Relaxed structures from a DFT study of As on Te's site in free-standing monolayer 2H-MoTe2

They can include metastable forms and reference structures, such as a clean host or a free molecule. Learned potentials proposed many of the starting structures, and made any amorphous part.

A slab (AsMo36Te71, net moment 1 μB), relaxed in HSE06:
108
Lattice="21.0747 0 0 -10.5374 18.2512 0 0 0 20" pbc="T T F"
Te -0.006 2.025 8.131
Te 3.516 2.032 8.249
Te 17.552 2.023 8.219
Te 1.762 5.072 8.248
Te 8.771 17.23 8.219
Te 7.023 2.028 8.288
Te 10.538 2.029 8.293
Te 14.044 2.03 8.278
Te -1.748 5.062 8.27
Te 5.277 5.075 8.267
Te 8.783 5.07 8.292
Te 12.29 5.072 8.287
Te 15.804 5.068 8.276
Te -3.51 8.114 8.277
Te 0.002 8.121 8.266
Te 3.513 8.111 8.288
Te 7.026 8.113 8.292
Te 10.539 8.112 8.295
Te 14.052 8.111 8.295
Te 8.781 11.149 8.287
Te -5.269 11.153 8.292
Te -1.756 11.153 8.292
Te 1.757 11.156 8.286
Te 5.27 11.153 8.293
Te 12.294 11.155 8.295
Te -7.023 14.196 8.278
Te -3.513 14.196 8.292
Te 0.001 14.196 8.291
Te 3.509 14.192 8.283
Te 7.024 14.189 8.279
Te 10.535 14.193 8.277
Te -8.785 17.248 8.27
Te -5.261 17.234 8.266
Te -1.755 17.237 8.286
Te 1.752 17.236 8.283
Te 5.267 17.236 8.285
Mo 3.528 0.019 10.042
Mo 17.608 0.026 10.032
Mo 21.013 0.087 9.994
Mo 19.362 2.946 9.993
Mo 1.678 2.999 10.003
Mo 0.025 6.088 10.042
Mo 14.043 0.007 10.066
Mo 8.779 3.042 10.076
Mo 12.301 3.048 10.075
Mo 15.833 3.024 10.052
Mo 5.251 3.058 10.057
Mo 3.517 6.061 10.056
Mo 7.02 6.081 10.074
Mo 10.539 6.083 10.08
Mo 14.05 6.073 10.073
Mo 17.561 6.08 10.055
Mo -5.259 9.122 10.077
Mo -1.752 9.113 10.069
Mo 1.748 9.125 10.069
Mo 5.269 9.124 10.077
Mo 8.782 9.127 10.081
Mo 12.296 9.126 10.081
Mo -7.023 12.177 10.077
Mo -3.514 12.167 10.077
Mo 0.003 12.168 10.076
Mo 3.511 12.17 10.076
Mo 7.034 12.17 10.076
Mo 10.528 12.172 10.074
Mo -5.278 15.22 10.069
Mo -1.755 15.212 10.076
Mo 1.762 15.212 10.075
Mo 5.271 15.2 10.066
Mo 8.78 15.241 10.053
Mo 12.289 15.21 10.056
Mo -3.518 18.244 10.069
Mo 0.001 18.248 10.076
As 0.001 2.028 11.659
Te 3.451 2.042 11.822
Te 7.001 2.03 11.848
Te 17.625 2.028 11.837
Te -1.723 4.996 11.792
Te 1.738 5.01 11.823
Te 15.824 5.054 11.846
Te 3.503 8.09 11.848
Te 10.532 14.218 11.847
Te -8.829 17.303 11.793
Te 5.298 17.254 11.824
Te 8.812 17.291 11.838
Te 10.539 2.029 11.861
Te 14.07 2.031 11.853
Te 5.258 5.064 11.859
Te 8.776 5.068 11.864
Te 12.297 5.069 11.868
Te -3.5 8.092 11.859
Te 0.002 8.091 11.854
Te 7.021 8.108 11.865
Te 10.539 8.112 11.868
Te 14.057 8.105 11.861
Te -1.754 11.144 11.858
Te 1.757 11.148 11.863
Te -5.269 11.153 11.864
Te 5.27 11.155 11.861
Te 8.782 11.157 11.869
Te 12.292 11.162 11.862
Te -7.037 14.216 11.859
Te -3.52 14.202 11.858
Te 0.002 14.197 11.862
Te 3.518 14.199 11.863
Te 7.038 14.212 11.853
Te -5.287 17.25 11.854
Te -1.762 17.241 11.862
Te 1.762 17.24 11.862

A slab (AsMo36Te71, charge -1), relaxed in r2SCAN+rVV10:
108
Lattice="21.2375 0 0 -10.6187 18.3922 0 0 0 20" pbc="T T F"
Te 0.001 2.044 8.132
Te 3.542 2.037 8.239
Te 17.696 2.037 8.239
Te -1.765 5.114 8.239
Te 1.765 5.114 8.238
Te -8.842 17.372 8.238
Te 8.842 17.373 8.239
Te 7.079 2.041 8.271
Te 10.619 2.042 8.278
Te 14.159 2.041 8.272
Te 5.307 5.108 8.261
Te 8.848 5.107 8.281
Te 12.39 5.107 8.281
Te 15.931 5.107 8.261
Te -3.537 8.176 8.27
Te 0.001 8.185 8.254
Te 3.537 8.176 8.271
Te 7.077 8.175 8.281
Te 10.619 8.175 8.282
Te 14.161 8.175 8.281
Te -5.308 11.241 8.277
Te -1.769 11.243 8.274
Te 1.77 11.243 8.275
Te 5.309 11.241 8.278
Te 8.848 11.242 8.282
Te 12.39 11.242 8.281
Te -7.076 14.307 8.271
Te -3.536 14.304 8.275
Te 0 14.305 8.274
Te 3.537 14.304 8.275
Te 7.077 14.307 8.272
Te 10.619 14.309 8.262
Te -5.3 17.366 8.254
Te -1.767 17.369 8.275
Te 1.768 17.369 8.275
Te 5.3 17.365 8.255
Mo 0 0.07 9.993
Mo -1.709 3.03 9.993
Mo 1.709 3.031 9.993
Mo 5.298 3.066 10.05
Mo 15.94 3.066 10.05
Mo -3.534 6.121 10.049
Mo 0.001 6.138 10.035
Mo 3.534 6.12 10.049
Mo -7.072 18.388 10.035
Mo 7.073 18.389 10.035
Mo 10.619 -0.001 10.07
Mo 8.847 3.06 10.07
Mo 12.391 3.061 10.07
Mo 7.071 6.126 10.068
Mo 10.619 6.131 10.074
Mo 14.167 6.126 10.067
Mo -5.304 9.197 10.069
Mo -1.763 9.195 10.061
Mo 1.763 9.196 10.062
Mo 5.304 9.197 10.07
Mo 8.849 9.197 10.074
Mo 12.389 9.197 10.074
Mo -7.075 12.266 10.07
Mo -3.539 12.262 10.07
Mo 0 12.265 10.069
Mo 3.539 12.262 10.07
Mo 7.076 12.266 10.071
Mo 10.619 12.272 10.068
Mo -8.855 15.338 10.05
Mo -5.306 15.334 10.062
Mo -1.767 15.325 10.069
Mo 1.767 15.325 10.07
Mo 5.307 15.334 10.063
Mo 8.855 15.338 10.05
Mo -3.543 18.387 10.062
Mo 3.544 18.387 10.062
As 0 2.044 11.622
Te 3.474 2.048 11.816
Te 17.764 2.048 11.816
Te -1.74 5.05 11.815
Te 1.74 5.05 11.816
Te -8.886 17.427 11.816
Te 8.885 17.427 11.816
Te 7.056 2.042 11.852
Te 10.619 2.042 11.865
Te 14.181 2.042 11.852
Te 5.288 5.097 11.852
Te 8.842 5.105 11.862
Te 12.396 5.105 11.862
Te 15.95 5.097 11.852
Te -3.526 8.155 11.851
Te 0 8.155 11.851
Te 3.527 8.155 11.852
Te 7.072 8.17 11.863
Te 10.619 8.175 11.868
Te 14.166 8.17 11.862
Te -5.307 11.241 11.864
Te -1.768 11.234 11.859
Te 1.769 11.234 11.86
Te 5.308 11.241 11.865
Te 8.85 11.249 11.863
Te 12.389 11.248 11.862
Te -7.089 14.326 11.852
Te -3.543 14.309 11.86
Te 0 14.305 11.865
Te 3.544 14.309 11.86
Te 7.09 14.326 11.853
Te 10.619 14.331 11.852
Te -5.325 17.381 11.851
Te -1.775 17.372 11.86
Te 1.775 17.372 11.86
Te 5.326 17.381 11.852

A slab (AsMo36Te71, charge -1), relaxed in HSE06:
108
Lattice="21.0747 0 0 -10.5374 18.2512 0 0 0 20" pbc="T T F"
Te 0 2.029 8.137
Te 3.516 2.02 8.243
Te 17.558 2.021 8.243
Te -1.752 5.077 8.245
Te 1.751 5.077 8.244
Te -8.772 17.238 8.242
Te 8.772 17.238 8.241
Te 7.026 2.025 8.279
Te 10.538 2.027 8.287
Te 14.049 2.025 8.28
Te 5.268 5.07 8.267
Te 8.781 5.068 8.289
Te 12.294 5.068 8.29
Te 15.807 5.07 8.269
Te -3.511 8.114 8.282
Te 0 8.124 8.263
Te 3.51 8.114 8.28
Te 7.023 8.113 8.289
Te 10.538 8.112 8.291
Te 14.052 8.113 8.291
Te -5.267 11.154 8.289
Te -1.756 11.157 8.287
Te 1.755 11.157 8.287
Te 5.267 11.154 8.287
Te 8.78 11.155 8.289
Te 12.296 11.155 8.29
Te -7.021 14.196 8.28
Te -3.508 14.193 8.287
Te 0 14.195 8.287
Te 3.508 14.193 8.286
Te 7.021 14.196 8.278
Te 10.538 14.197 8.266
Te -5.256 17.231 8.261
Te -1.752 17.234 8.286
Te 1.753 17.235 8.286
Te 5.256 17.231 8.261
Mo 0 0.068 9.987
Mo -1.698 3.007 9.989
Mo 1.698 3.008 9.988
Mo 5.257 3.045 10.048
Mo 15.818 3.044 10.049
Mo 0 6.092 10.034
Mo 3.509 6.071 10.049
Mo 8.789 15.219 10.046
Mo 12.286 15.219 10.047
Mo -7.016 18.247 10.032
Mo 7.016 18.247 10.031
Mo 10.537 0 10.074
Mo 8.779 3.038 10.072
Mo 12.295 3.038 10.072
Mo 7.017 6.08 10.068
Mo 10.537 6.084 10.076
Mo 14.058 6.079 10.07
Mo 17.566 6.072 10.05
Mo -5.264 9.126 10.074
Mo -1.749 9.124 10.065
Mo 1.749 9.125 10.065
Mo 5.264 9.126 10.072
Mo 8.781 9.126 10.076
Mo 12.293 9.126 10.077
Mo -7.022 12.172 10.073
Mo -3.512 12.167 10.075
Mo 0 12.17 10.075
Mo 3.513 12.167 10.074
Mo 7.022 12.171 10.071
Mo 10.537 12.177 10.068
Mo -5.265 15.216 10.064
Mo -1.753 15.208 10.074
Mo 1.754 15.208 10.074
Mo 5.265 15.216 10.063
Mo -3.516 18.246 10.063
Mo 3.516 18.246 10.064
As 0 2.026 11.621
Te 3.447 2.031 11.805
Te 7.001 2.027 11.844
Te 14.073 2.027 11.845
Te 17.629 2.03 11.806
Te -1.726 5.009 11.806
Te 1.726 5.009 11.806
Te 5.248 5.058 11.844
Te 15.827 5.057 11.846
Te -3.5 8.091 11.847
Te 0 8.091 11.846
Te 3.5 8.09 11.845
Te -7.037 14.218 11.845
Te 7.037 14.217 11.843
Te 10.537 14.221 11.843
Te -5.286 17.248 11.844
Te 5.286 17.247 11.844
Te -8.818 17.295 11.804
Te 8.818 17.294 11.803
Te 10.537 2.027 11.86
Te 8.773 5.067 11.857
Te 12.3 5.066 11.857
Te 7.018 8.107 11.856
Te 10.537 8.112 11.863
Te 14.056 8.107 11.858
Te -1.755 11.147 11.858
Te 1.756 11.147 11.857
Te -5.269 11.154 11.861
Te 5.269 11.154 11.859
Te 8.782 11.163 11.856
Te 12.292 11.163 11.857
Te -3.517 14.2 11.857
Te 0 14.196 11.863
Te 3.518 14.2 11.856
Te -1.762 17.24 11.856
Te 1.762 17.24 11.856

A slab (AsMo36Te71, charge -2, net moment 1 μB), relaxed in r2SCAN+rVV10:
108
Lattice="21.2375 0 0 -10.6187 18.3922 0 0 0 20" pbc="T T F"
Te 0.003 2.049 8.137
Te 3.541 2.041 8.244
Te 17.702 2.042 8.24
Te -1.761 5.118 8.243
Te 1.766 5.116 8.246
Te -8.842 17.376 8.245
Te 8.847 17.376 8.244
Te 7.077 2.043 8.276
Te 10.621 2.046 8.282
Te 14.164 2.044 8.272
Te 5.305 5.108 8.269
Te 8.849 5.108 8.283
Te 12.392 5.109 8.281
Te 15.937 5.111 8.265
Te -3.534 8.179 8.272
Te 0.003 8.188 8.262
Te 3.539 8.178 8.275
Te 7.078 8.174 8.286
Te 10.62 8.175 8.285
Te 14.163 8.176 8.283
Te -5.307 11.243 8.281
Te -1.767 11.247 8.28
Te 1.772 11.246 8.281
Te 5.31 11.241 8.283
Te 8.849 11.244 8.285
Te 12.391 11.244 8.283
Te -7.076 14.31 8.275
Te -3.536 14.309 8.28
Te 0.002 14.31 8.28
Te 3.54 14.307 8.28
Te 7.08 14.309 8.275
Te 10.621 14.311 8.266
Te -5.302 17.369 8.261
Te -1.767 17.373 8.279
Te 1.771 17.373 8.277
Te 5.306 17.369 8.258
Mo 3.545 0.002 10.039
Mo 17.697 0.004 10.035
Mo 0.002 0.078 9.995
Mo -1.705 3.035 9.995
Mo 1.709 3.032 9.998
Mo 15.947 3.066 10.049
Mo 0.002 6.139 10.039
Mo 7.074 -0.002 10.064
Mo 10.622 0.002 10.07
Mo 14.167 -0.001 10.061
Mo 5.295 3.064 10.054
Mo 8.844 3.063 10.071
Mo 12.398 3.064 10.069
Mo -3.527 6.127 10.05
Mo 3.532 6.125 10.054
Mo 7.073 6.125 10.07
Mo 10.621 6.13 10.073
Mo 14.169 6.126 10.066
Mo -5.3 9.197 10.07
Mo -1.764 9.198 10.064
Mo 1.768 9.197 10.065
Mo 5.304 9.197 10.073
Mo 8.851 9.198 10.075
Mo 12.391 9.199 10.073
Mo -7.075 12.269 10.071
Mo -3.538 12.266 10.071
Mo 0.003 12.268 10.071
Mo 3.542 12.264 10.072
Mo 7.078 12.27 10.072
Mo 10.621 12.275 10.068
Mo -8.853 15.342 10.052
Mo -5.308 15.336 10.064
Mo -1.767 15.331 10.071
Mo 1.771 15.331 10.07
Mo 5.313 15.337 10.063
Mo 8.857 15.341 10.051
As 0.001 2.047 11.626
Te 3.473 2.05 11.821
Te 14.186 2.046 11.849
Te 17.767 2.052 11.817
Te -1.739 5.054 11.817
Te 1.741 5.053 11.819
Te 15.953 5.1 11.846
Te 0.002 8.16 11.85
Te -8.885 17.429 11.816
Te 5.33 17.384 11.848
Te 8.887 17.429 11.814
Te 7.057 2.044 11.853
Te 10.623 2.046 11.859
Te 5.289 5.099 11.851
Te 8.845 5.107 11.861
Te 12.399 5.107 11.859
Te -3.525 8.159 11.853
Te 3.529 8.159 11.855
Te 7.075 8.17 11.86
Te 10.622 8.174 11.863
Te 14.167 8.171 11.857
Te -5.307 11.242 11.861
Te -1.767 11.239 11.858
Te 1.771 11.239 11.86
Te 5.311 11.242 11.863
Te 8.852 11.25 11.86
Te 12.39 11.249 11.86
Te -7.089 14.327 11.852
Te -3.543 14.313 11.859
Te 0.003 14.31 11.862
Te 3.547 14.314 11.858
Te 7.092 14.328 11.852
Te 10.62 14.331 11.851
Te -5.326 17.382 11.851
Te -1.773 17.377 11.859
Te 1.779 17.377 11.858

A slab (AsMo36Te71, charge +1, net moment 2 μB), relaxed in HSE06:
108
Lattice="21.0747 0 0 -10.5374 18.2512 0 0 0 20" pbc="T T F"
Te -0.001 2.027 8.104
Te 3.509 2.03 8.273
Te 7.031 2.028 8.297
Te 10.537 2.03 8.325
Te 14.043 2.028 8.298
Te 17.564 2.031 8.269
Te -1.757 5.066 8.271
Te 1.756 5.066 8.273
Te 5.276 5.074 8.301
Te 8.784 5.072 8.311
Te 12.291 5.072 8.31
Te 15.798 5.074 8.3
Te -3.515 8.117 8.299
Te -0.001 8.12 8.302
Te 3.515 8.117 8.297
Te 7.028 8.113 8.311
Te 10.537 8.112 8.324
Te 14.047 8.113 8.311
Te -5.271 11.152 8.323
Te -1.758 11.156 8.306
Te 1.756 11.156 8.307
Te 5.27 11.152 8.325
Te 8.782 11.15 8.311
Te 12.293 11.151 8.311
Te -7.022 14.19 8.299
Te -3.511 14.193 8.306
Te 0 14.195 8.322
Te 3.51 14.193 8.306
Te 7.021 14.189 8.298
Te 10.536 14.187 8.301
Te -8.785 17.239 8.272
Te -5.262 17.233 8.302
Te -1.755 17.237 8.307
Te 1.753 17.236 8.306
Te 5.262 17.234 8.305
Te 8.785 17.238 8.269
Mo -0.003 0.132 10.015
Mo -1.643 2.974 10.015
Mo 1.638 2.974 10.017
Mo 3.489 0.012 10.06
Mo 7.027 0.008 10.092
Mo 14.044 0.008 10.092
Mo 17.591 0.017 10.059
Mo 5.259 3.034 10.078
Mo 8.765 3.049 10.101
Mo 12.307 3.05 10.101
Mo 15.818 3.034 10.078
Mo -3.502 6.077 10.078
Mo -0.001 6.058 10.06
Mo 3.501 6.08 10.078
Mo 7.027 6.085 10.099
Mo 10.537 6.077 10.106
Mo 14.047 6.084 10.099
Mo -1.763 9.125 10.092
Mo 1.764 9.123 10.092
Mo 5.267 9.109 10.102
Mo 8.775 9.129 10.107
Mo 12.299 9.129 10.106
Mo 15.807 9.111 10.101
Mo -3.506 12.171 10.102
Mo -0.001 12.156 10.101
Mo 3.504 12.172 10.102
Mo 7.038 12.176 10.102
Mo 10.536 12.165 10.099
Mo 14.038 12.176 10.101
Mo -8.782 15.222 10.078
Mo -5.272 15.204 10.092
Mo -1.767 15.215 10.101
Mo 1.766 15.215 10.101
Mo 5.273 15.201 10.092
Mo 8.78 15.224 10.078
Mo 0 18.242 10.102
As -0.002 2.027 11.73
Te 3.439 2.038 11.836
Te 17.637 2.039 11.837
Te -1.728 4.999 11.835
Te 1.728 5.001 11.836
Te -8.828 17.297 11.835
Te 8.828 17.296 11.837
Te 7.005 2.029 11.886
Te 10.537 2.03 11.88
Te 14.069 2.029 11.885
Te 5.254 5.062 11.871
Te 8.776 5.07 11.896
Te 12.299 5.07 11.896
Te 15.82 5.061 11.871
Te -3.504 8.094 11.884
Te -0.001 8.086 11.862
Te 3.503 8.094 11.887
Te 7.022 8.107 11.895
Te 10.537 8.112 11.89
Te 14.053 8.107 11.895
Te -1.757 11.146 11.891
Te 1.755 11.146 11.891
Te -5.271 11.152 11.882
Te 5.27 11.152 11.881
Te 8.783 11.158 11.896
Te 12.291 11.158 11.895
Te -7.036 14.212 11.884
Te -3.519 14.199 11.891
Te -0.001 14.195 11.881
Te 3.518 14.199 11.892
Te 7.035 14.211 11.885
Te 10.536 14.212 11.871
Te -5.292 17.25 11.862
Te -1.764 17.241 11.891
Te 1.762 17.24 11.892
Te 5.293 17.251 11.858

A slab (AsMo36Te71, net moment 1 μB), relaxed in HSE06:
108
Lattice="21.0747 0 0 -10.5374 18.2512 0 0 0 20" pbc="T T F"
Te -0.001 2.027 8.183
Te 3.527 2.021 8.209
Te 7.03 2.027 8.237
Te 10.538 2.029 8.243
Te 14.046 2.027 8.237
Te 17.545 2.022 8.208
Te -1.759 5.09 8.208
Te 1.758 5.088 8.209
Te 5.267 5.069 8.241
Te 8.782 5.069 8.242
Te 12.295 5.069 8.241
Te 15.808 5.069 8.24
Te -3.514 8.119 8.235
Te 0 8.121 8.234
Te 3.514 8.117 8.236
Te 7.025 8.11 8.241
Te 10.538 8.11 8.244
Te 14.05 8.111 8.24
Te -5.269 11.154 8.242
Te -1.757 11.159 8.237
Te 1.757 11.158 8.238
Te 5.268 11.152 8.242
Te 8.78 11.151 8.241
Te 12.293 11.152 8.24
Te -7.022 14.19 8.235
Te -3.511 14.196 8.238
Te 0 14.198 8.24
Te 3.51 14.194 8.238
Te 7.02 14.189 8.236
Te 10.536 14.194 8.24
Te -8.768 17.223 8.208
Te -5.264 17.235 8.235
Te -1.754 17.238 8.239
Te 1.754 17.237 8.239
Te 5.263 17.233 8.235
Te 8.766 17.223 8.208
Mo 3.505 0.002 10.01
Mo 7.026 0.002 10.024
Mo 10.537 -0.001 10.028
Mo 14.048 0.001 10.025
Mo 17.566 0.002 10.009
Mo 1.766 3.049 9.983
Mo 5.265 3.032 10.019
Mo 8.779 3.042 10.029
Mo 12.297 3.042 10.029
Mo 15.809 3.033 10.019
Mo 19.305 3.05 9.981
Mo -3.502 6.089 10.018
Mo 0 6.081 10.009
Mo 3.502 6.087 10.019
Mo 7.025 6.082 10.028
Mo 10.538 6.081 10.029
Mo 14.051 6.084 10.027
Mo -5.268 9.125 10.027
Mo -1.758 9.13 10.023
Mo 1.759 9.129 10.024
Mo 5.268 9.123 10.028
Mo 8.78 9.124 10.029
Mo 12.296 9.125 10.029
Mo -7.027 12.168 10.027
Mo -3.511 12.17 10.027
Mo 0 12.169 10.026
Mo 3.511 12.169 10.028
Mo 7.026 12.166 10.028
Mo 10.537 12.165 10.027
Mo -8.775 15.214 10.018
Mo -5.27 15.207 10.023
Mo -1.758 15.212 10.026
Mo 1.757 15.211 10.027
Mo 5.268 15.206 10.024
Mo 8.772 15.213 10.018
Mo 10.536 18.235 9.981
As -0.002 2.027 11.39
Te 3.49 2.024 11.797
Te 7.019 2.027 11.813
Te 10.538 2.028 11.815
Te 14.056 2.027 11.814
Te 17.583 2.024 11.797
Te -1.743 5.056 11.796
Te 1.742 5.055 11.796
Te 5.259 5.064 11.805
Te 8.78 5.069 11.817
Te 12.297 5.069 11.816
Te 15.817 5.066 11.804
Te -3.508 8.11 11.812
Te 0 8.107 11.803
Te 3.508 8.108 11.813
Te 7.023 8.109 11.816
Te 10.538 8.111 11.815
Te 14.053 8.11 11.816
Te -5.268 11.154 11.813
Te -1.756 11.155 11.813
Te 1.755 11.154 11.814
Te 5.268 11.153 11.814
Te 8.781 11.153 11.816
Te 12.293 11.154 11.816
Te -7.027 14.199 11.813
Te -3.514 14.198 11.814
Te -0.001 14.197 11.813
Te 3.513 14.197 11.815
Te 7.025 14.198 11.813
Te 10.536 14.202 11.804
Te -5.277 17.241 11.803
Te -1.758 17.239 11.814
Te 1.758 17.238 11.815
Te 5.276 17.24 11.804
Te -8.791 17.254 11.796
Te 8.787 17.255 11.796

A slab (AsMo36Te71, charge +1), relaxed in rev-vdW-DF2:
108
Lattice="21.2289 0 0 -10.6145 18.3848 0 0 0 20" pbc="T T F"
Te 3.588 2.042 8.148
Te 17.64 2.041 8.148
Te -1.793 5.151 8.148
Te 1.793 5.151 8.148
Te -8.819 17.32 8.148
Te 8.819 17.32 8.148
Te 7.098 2.044 8.2
Te 10.614 2.045 8.232
Te 14.13 2.044 8.2
Te 5.31 5.109 8.244
Te 8.85 5.111 8.213
Te 12.379 5.11 8.212
Te 15.919 5.109 8.244
Te -3.55 8.19 8.2
Te 0 8.167 8.241
Te 3.55 8.189 8.2
Te 7.082 8.173 8.213
Te 10.615 8.171 8.233
Te 14.147 8.173 8.212
Te -5.309 11.234 8.232
Te -1.77 11.238 8.209
Te 1.77 11.238 8.209
Te 5.309 11.234 8.232
Te 8.846 11.23 8.213
Te 12.383 11.23 8.213
Te -7.066 14.28 8.201
Te -3.536 14.297 8.209
Te 0 14.299 8.23
Te 3.536 14.297 8.21
Te 7.066 14.28 8.201
Te 10.614 14.296 8.245
Te -5.31 17.365 8.241
Te -1.766 17.363 8.209
Te 1.766 17.362 8.209
Te 5.31 17.365 8.242
Te 0 2.043 8.279
Mo 3.477 0.035 10.006
Mo 7.097 0.021 10.025
Mo 14.131 0.021 10.025
Mo 17.751 0.035 10.006
Mo 5.316 3.017 10.019
Mo 15.912 3.017 10.018
Mo 8.834 3.075 10.031
Mo 12.394 3.075 10.031
Mo 1.926 3.155 9.98
Mo 19.302 3.155 9.98
Mo 0 6.058 10.006
Mo 7.097 6.14 10.03
Mo 10.615 6.116 10.033
Mo 14.132 6.14 10.03
Mo -3.502 6.16 10.018
Mo 3.502 6.16 10.018
Mo -1.797 9.2 10.024
Mo 1.798 9.2 10.024
Mo 5.311 9.178 10.031
Mo 8.835 9.199 10.033
Mo 12.394 9.199 10.033
Mo 15.918 9.178 10.031
Mo 0 12.241 10.028
Mo 10.615 12.233 10.031
Mo -3.526 12.263 10.029
Mo 3.527 12.263 10.03
Mo 7.091 12.261 10.031
Mo 14.138 12.261 10.031
Mo -8.8 15.336 10.019
Mo -5.315 15.292 10.025
Mo -1.782 15.328 10.028
Mo 1.782 15.328 10.028
Mo 5.314 15.292 10.025
Mo 8.799 15.336 10.019
Mo 10.614 18.203 9.98
Mo 0 18.371 10.029
As 0 2.043 11.049
Te 3.55 2.039 11.849
Te 10.614 2.043 11.829
Te 17.678 2.039 11.849
Te -1.772 5.119 11.849
Te 1.772 5.119 11.849
Te 5.302 5.104 11.802
Te 15.927 5.104 11.802
Te 0 8.151 11.796
Te 10.615 8.171 11.834
Te -5.307 11.235 11.829
Te -1.768 11.233 11.845
Te 1.768 11.233 11.846
Te 5.307 11.235 11.83
Te -3.539 14.301 11.846
Te 0 14.299 11.826
Te 3.539 14.301 11.846
Te 10.614 14.306 11.803
Te -8.837 17.355 11.849
Te -5.325 17.374 11.796
Te -1.771 17.363 11.846
Te 1.771 17.363 11.846
Te 5.324 17.373 11.796
Te 8.836 17.355 11.849
Te 7.086 2.042 11.852
Te 14.143 2.042 11.852
Te 8.847 5.109 11.851
Te 12.382 5.109 11.851
Te -3.542 8.18 11.852
Te 3.543 8.18 11.852
Te 7.078 8.171 11.851
Te 14.151 8.171 11.851
Te 8.846 11.234 11.851
Te 12.383 11.234 11.851
Te -7.071 14.291 11.852
Te 7.071 14.291 11.852

A slab (AsMo36Te71, net moment 1 μB), relaxed in rev-vdW-DF2:
108
Lattice="21.2289 0 0 -10.6145 18.3848 0 0 0 20" pbc="T T F"
Te -0.001 2.042 8.111
Te 3.542 2.044 8.225
Te 17.684 2.038 8.209
Te -1.762 5.104 8.236
Te 1.773 5.111 8.223
Te 5.313 5.11 8.244
Te 0.001 8.181 8.242
Te -8.846 17.37 8.236
Te -5.299 17.36 8.241
Te 8.838 17.358 8.208
Te 7.076 2.042 8.262
Te 10.615 2.042 8.268
Te 14.148 2.042 8.253
Te 8.846 5.106 8.267
Te 12.381 5.107 8.264
Te 15.922 5.105 8.253
Te -3.537 8.174 8.253
Te 3.537 8.172 8.262
Te 7.076 8.172 8.266
Te 10.616 8.172 8.271
Te 14.155 8.17 8.269
Te -5.306 11.235 8.268
Te -1.769 11.236 8.265
Te 1.768 11.239 8.26
Te 5.307 11.236 8.268
Te 8.844 11.232 8.264
Te 12.384 11.237 8.269
Te -7.074 14.299 8.253
Te -3.538 14.3 8.265
Te 0 14.3 8.265
Te 3.534 14.296 8.259
Te 7.073 14.295 8.254
Te 10.613 14.298 8.252
Te -1.767 17.361 8.26
Te 1.764 17.362 8.259
Te 5.302 17.36 8.252
Mo 3.548 0.009 10.038
Mo 17.714 0.012 10.032
Mo -0.033 0.08 9.993
Mo -1.714 2.997 9.993
Mo 1.699 3.028 9.999
Mo 0.015 6.132 10.039
Mo 14.149 0.001 10.064
Mo 15.939 3.05 10.051
Mo 5.292 3.076 10.054
Mo 8.844 3.063 10.074
Mo 12.391 3.066 10.074
Mo -3.531 6.125 10.053
Mo 3.54 6.109 10.054
Mo 7.072 6.126 10.072
Mo 10.614 6.127 10.079
Mo 14.154 6.12 10.071
Mo -5.3 9.189 10.075
Mo -1.766 9.184 10.066
Mo 1.761 9.195 10.066
Mo 5.306 9.191 10.075
Mo 8.845 9.192 10.079
Mo 12.387 9.193 10.079
Mo -7.075 12.264 10.075
Mo -3.537 12.258 10.075
Mo 0.001 12.257 10.074
Mo 3.534 12.258 10.074
Mo 7.081 12.261 10.074
Mo 10.608 12.261 10.071
Mo -8.847 15.326 10.053
Mo -5.313 15.329 10.066
Mo -1.768 15.321 10.074
Mo 1.772 15.323 10.073
Mo 5.306 15.317 10.064
Mo 8.844 15.342 10.051
Mo -3.541 18.378 10.066
Mo -0.001 18.381 10.074
As 0.003 2.044 11.663
Te 17.755 2.045 11.846
Te 3.476 2.054 11.839
Te -1.736 5.039 11.823
Te 1.748 5.049 11.841
Te -8.889 17.425 11.823
Te 8.879 17.416 11.847
Te 7.053 2.043 11.87
Te 10.616 2.042 11.882
Te 14.173 2.042 11.874
Te 5.294 5.099 11.877
Te 8.84 5.104 11.885
Te 12.388 5.105 11.887
Te 15.942 5.092 11.866
Te 0.001 8.15 11.872
Te -3.526 8.152 11.879
Te 3.527 8.151 11.87
Te 7.071 8.167 11.886
Te 10.616 8.171 11.889
Te 14.16 8.165 11.884
Te -5.306 11.236 11.884
Te -1.768 11.227 11.88
Te 1.767 11.231 11.884
Te 5.307 11.237 11.882
Te 8.846 11.24 11.888
Te 12.382 11.244 11.883
Te -7.087 14.319 11.878
Te -3.545 14.305 11.88
Te 0.002 14.301 11.884
Te 3.542 14.303 11.883
Te 7.086 14.317 11.874
Te 10.612 14.322 11.867
Te -5.325 17.375 11.872
Te -1.775 17.365 11.883
Te 1.774 17.366 11.883
Te 5.332 17.378 11.855
